Relaxed structures from a DFT study of a free-standing (001) film of 12 cation layers cut from polar orthorhombic (Pca21) HfO2; polar axis c, with 2 H2O taken up on each face and 1 × (H⁺ taken off on the positive face and H⁺ added on the negative face) per 26 Å² cell

They can include metastable forms, forms that only their symmetry keeps from distorting, and reference structures, such as a clean host or a free molecule. Many lattices were held, and may come from another functional. Learned potentials proposed many of the starting structures, and made any amorphous part.

A film (8 H, 24 Hf and 52 O atoms), relaxed in r2SCAN+rVV10:
84
Lattice="5.0147 0 0 0 5.2247 0 0 0 46.4" pbc="T T F"
H 2.386 1.245 7.022
O 2.144 1.417 7.936
O 2.852 4.007 7.953
H 3.58 4.671 7.97
H 1.012 2.579 8.168
O 0.423 3.238 8.617
O 4.615 0.661 8.756
Hf 3.636 2.38 9.213
Hf 1.35 5.033 9.199
O 2.259 1.25 10.427
O 2.712 3.843 10.47
O 4.585 1.976 11.142
O 0.399 4.557 11.103
Hf 3.675 0.168 11.703
Hf 1.333 2.787 11.737
O 2.293 1.357 12.967
O 2.729 3.979 12.982
O 4.633 0.657 13.589
O 0.398 3.273 13.61
Hf 3.673 2.429 14.221
Hf 1.353 5.048 14.232
O 2.304 1.237 15.491
O 2.732 3.847 15.496
O 4.642 1.936 16.095
O 0.393 4.552 16.106
Hf 3.678 0.171 16.743
Hf 1.352 2.784 16.741
O 2.302 1.372 18.01
O 2.728 3.985 18.013
O 4.642 0.674 18.613
O 0.387 3.285 18.613
Hf 3.676 2.439 19.258
Hf 1.352 5.05 19.258
O 2.301 1.238 20.528
O 2.726 3.85 20.529
O 4.642 1.938 21.128
O 0.384 4.549 21.128
Hf 3.676 0.174 21.775
Hf 1.351 2.786 21.775
O 2.301 1.376 23.047
O 2.725 3.988 23.047
O 4.642 0.678 23.646
O 0.383 3.29 23.645
Hf 3.675 2.442 24.293
Hf 1.35 5.054 24.293
O 2.3 1.24 25.565
O 2.725 3.853 25.565
O 4.642 1.94 26.162
O 0.383 4.551 26.163
Hf 3.675 0.177 26.811
Hf 1.35 2.788 26.811
O 2.3 1.38 28.085
O 2.724 3.992 28.084
O 4.643 0.682 28.678
O 0.382 3.293 28.678
Hf 3.676 2.444 29.329
Hf 1.349 5.056 29.329
O 2.3 1.24 30.607
O 2.725 3.853 30.604
O 4.645 1.94 31.189
O 0.378 4.552 31.19
Hf 3.675 0.18 31.846
Hf 1.351 2.791 31.844
O 2.305 1.395 33.14
O 2.717 4.007 33.133
O 4.65 0.697 33.686
O 0.373 3.304 33.682
Hf 3.692 2.452 34.368
Hf 1.33 5.064 34.366
O 2.268 1.246 35.688
O 2.729 3.848 35.662
O 0.285 4.477 36.135
O 4.675 1.886 36.179
Hf 3.66 0.194 36.893
Hf 1.343 2.829 36.853
O 2.263 4.375 38.101
O 2.701 1.782 38.164
H 1.544 4.943 38.446
H 4.159 2.599 38.507
O 4.902 0.212 38.638
O 0.057 2.944 38.688
H 4.956 3.933 38.892
H 2.338 1.629 39.04
H 4.634 0.759 39.378

A film (8 H, 24 Hf and 52 O atoms), relaxed in r2SCAN+rVV10:
84
Lattice="5.0147 0 0 0 5.2247 0 0 0 45.9" pbc="T T F"
H 2.381 1.249 6.976
O 2.139 1.421 7.89
O 2.848 4.011 7.908
H 3.575 4.675 7.925
H 1.007 2.583 8.122
O 0.418 3.242 8.572
O 4.61 0.665 8.71
Hf 3.631 2.384 9.167
Hf 1.345 5.038 9.153
O 2.254 1.255 10.38
O 2.706 3.847 10.424
O 4.579 1.98 11.097
O 0.394 4.561 11.057
Hf 3.668 0.171 11.657
Hf 1.327 2.791 11.69
O 2.286 1.36 12.919
O 2.723 3.982 12.934
O 4.626 0.659 13.542
O 0.392 3.276 13.564
Hf 3.666 2.432 14.173
Hf 1.345 5.051 14.183
O 2.296 1.24 15.441
O 2.725 3.85 15.446
O 4.635 1.938 16.046
O 0.387 4.555 16.058
Hf 3.672 0.172 16.691
Hf 1.346 2.785 16.69
O 2.295 1.372 17.956
O 2.722 3.985 17.959
O 4.635 0.674 18.562
O 0.381 3.284 18.561
Hf 3.669 2.439 19.204
Hf 1.345 5.05 19.203
O 2.294 1.238 20.471
O 2.72 3.85 20.472
O 4.634 1.938 21.073
O 0.379 4.55 21.073
Hf 3.669 0.172 21.717
Hf 1.345 2.784 21.717
O 2.294 1.373 22.985
O 2.719 3.986 22.986
O 4.635 0.674 23.586
O 0.379 3.286 23.585
Hf 3.669 2.439 24.23
Hf 1.344 5.051 24.23
O 2.294 1.237 25.499
O 2.719 3.85 25.499
O 4.634 1.936 26.098
O 0.378 4.548 26.099
Hf 3.668 0.172 26.744
Hf 1.344 2.783 26.743
O 2.293 1.373 28.013
O 2.719 3.985 28.014
O 4.635 0.674 28.611
O 0.377 3.285 28.61
Hf 3.669 2.437 29.257
Hf 1.342 5.049 29.257
O 2.293 1.234 30.528
O 2.718 3.846 30.529
O 4.635 1.933 31.124
O 0.374 4.544 31.121
Hf 3.666 0.168 31.771
Hf 1.345 2.781 31.771
O 2.295 1.373 33.047
O 2.714 3.987 33.049
O 4.637 0.671 33.629
O 0.375 3.289 33.628
Hf 3.68 2.435 34.287
Hf 1.333 5.046 34.292
O 2.289 1.243 35.56
O 2.745 3.862 35.57
O 4.676 1.887 36.115
O 0.37 4.511 36.152
Hf 3.653 0.179 36.762
Hf 1.359 2.784 36.814
O 2.361 1.339 38.027
O 2.805 3.934 38.058
H 4.42 3.183 38.511
O 0.347 2.968 38.646
O 4.711 0.467 38.735
H 0.116 1.386 38.827
H 2.617 1.593 38.916
H 2.52 4.232 38.924
H 0.341 4.978 38.881

A film (8 H, 24 Hf and 52 O atoms), relaxed in r2SCAN+rVV10:
84
Lattice="5.0147 0 0 0 5.2247 0 0 0 46" pbc="T T F"
H 2.383 1.245 7.003
O 2.14 1.418 7.917
O 2.849 4.009 7.936
H 3.577 4.673 7.952
H 1.008 2.58 8.148
O 0.419 3.24 8.598
O 4.612 0.664 8.734
Hf 3.632 2.381 9.194
Hf 1.346 5.035 9.18
O 2.255 1.251 10.408
O 2.706 3.844 10.453
O 4.581 1.975 11.123
O 0.393 4.557 11.083
Hf 3.669 0.168 11.686
Hf 1.327 2.788 11.719
O 2.287 1.358 12.95
O 2.723 3.98 12.965
O 4.627 0.658 13.571
O 0.39 3.274 13.592
Hf 3.667 2.429 14.205
Hf 1.346 5.048 14.215
O 2.297 1.236 15.475
O 2.725 3.846 15.48
O 4.637 1.934 16.078
O 0.386 4.551 16.09
Hf 3.672 0.17 16.727
Hf 1.346 2.783 16.726
O 2.297 1.371 17.995
O 2.722 3.984 17.998
O 4.638 0.673 18.598
O 0.38 3.284 18.598
Hf 3.67 2.437 19.245
Hf 1.347 5.048 19.244
O 2.296 1.235 20.515
O 2.721 3.848 20.516
O 4.637 1.935 21.115
O 0.379 4.547 21.115
Hf 3.671 0.171 21.762
Hf 1.346 2.783 21.762
O 2.297 1.373 23.033
O 2.721 3.986 23.034
O 4.639 0.675 23.633
O 0.379 3.287 23.632
Hf 3.671 2.438 24.28
Hf 1.346 5.05 24.281
O 2.297 1.236 25.552
O 2.721 3.849 25.552
O 4.639 1.935 26.15
O 0.379 4.547 26.151
Hf 3.671 0.172 26.799
Hf 1.347 2.784 26.798
O 2.297 1.374 28.071
O 2.722 3.987 28.071
O 4.64 0.676 28.667
O 0.379 3.287 28.666
Hf 3.672 2.439 29.317
Hf 1.346 5.05 29.317
O 2.297 1.235 30.59
O 2.721 3.847 30.59
O 4.64 1.935 31.185
O 0.377 4.544 31.181
Hf 3.671 0.171 31.833
Hf 1.35 2.783 31.834
O 2.3 1.376 33.114
O 2.718 3.992 33.114
O 4.645 0.675 33.689
O 0.381 3.294 33.693
Hf 3.686 2.438 34.35
Hf 1.339 5.05 34.361
O 2.285 1.251 35.636
O 2.742 3.856 35.637
O 4.673 1.898 36.168
O 0.364 4.502 36.218
Hf 1.374 2.781 36.839
Hf 3.673 0.194 36.874
O 2.292 1.348 38.118
O 2.697 3.953 38.13
H 0.609 0.27 38.612
O 4.687 0.49 38.693
H 4.454 3.463 38.731
O 0.249 2.92 38.762
H 4.944 1.931 38.853
H 2.594 1.636 38.983
H 2.402 4.242 38.997
